Crystal record: ZrZn6 (Fm-3m)

This crystal was derived from ZrIn6 (Fm-3m; itself a constructed crystal) by replacing In by Zn.

How was it computed?
Structure relaxed by r2SCAN in our DFT code. Relaxed separately: PBEsol (our DFT code).

Computing times, on virtual CPUs of a shared AMD EPYC server
Method | k-points | One run
r2SCAN (our DFT code) | 7×7×7 | 23 s on 1 CPU
PBEsol (our DFT code) | 7×7×7 | 17 s on 1 CPU
rSCAN (GPAW) | 7×7×7 | not given
MS-PBEl (VASP) | 7×7×7 | not given
HSE06 (our DFT code) | 6×6×6 | 26 s on 4 CPUs
One run is the wall time to compute the 7-atom cell from scratch, at fixed geometry with those k-points, plus any analysis of its bands, orbitals and charges, which differs between methods.

The resistivity is only the part that phonons cause in a perfect, ordered crystal, by the Boltzmann equation with harmonic phonons and no thermal expansion. In tests, half of 74 compounds measured 1.1 to 2 times r2SCAN's value, or 1.2 to 2.1 times PBEsol's, in part from their defects. A quarter measured more, carbides often several times as much, and a few about a third less than was computed. With a mean free path under about 3 nm a real metal's resistivity begins to saturate. That is left out, and may be why PBEsol puts titanium's and vanadium's about 25% high. Vanadium's is 60% high in r2SCAN, which makes its coupling too strong.

What does the calculation predict?
Formation energy (eV/atom): r2SCAN gives 0.046, PBEsol gives 0.068
Volume per atom (Å³): r2SCAN gives 18.18, PBEsol gives 17.77
Resistivity from phonons at 300 K (mean over directions), in μΩ cm: r2SCAN gives 89.4, PBEsol gives 121.6
Bulk modulus (GPa): PBEsol gives 75

It has no band gap in r2SCAN, and the states at the Fermi level are mainly Zr d and Zn p. It has none in HSE06 either.

What is known of its stability?
At 0 K, r2SCAN finds no imaginary vibration in a supercell of 56 atoms. In r2SCAN it is unstable against its elements.

Where are the atoms?
data_ZrZn6
_symmetry_space_group_name_H-M 'Fm-3m'
_symmetry_Int_Tables_number 225
_cell_length_a 7.985
_cell_length_b 7.985
_cell_length_c 7.985
_cell_angle_alpha 90
_cell_angle_beta 90
_cell_angle_gamma 90
loop_
_atom_site_label
_atom_site_fract_x
_atom_site_fract_y
_atom_site_fract_z
Zr1 0 0 0
Zn1 0 0.25 0.25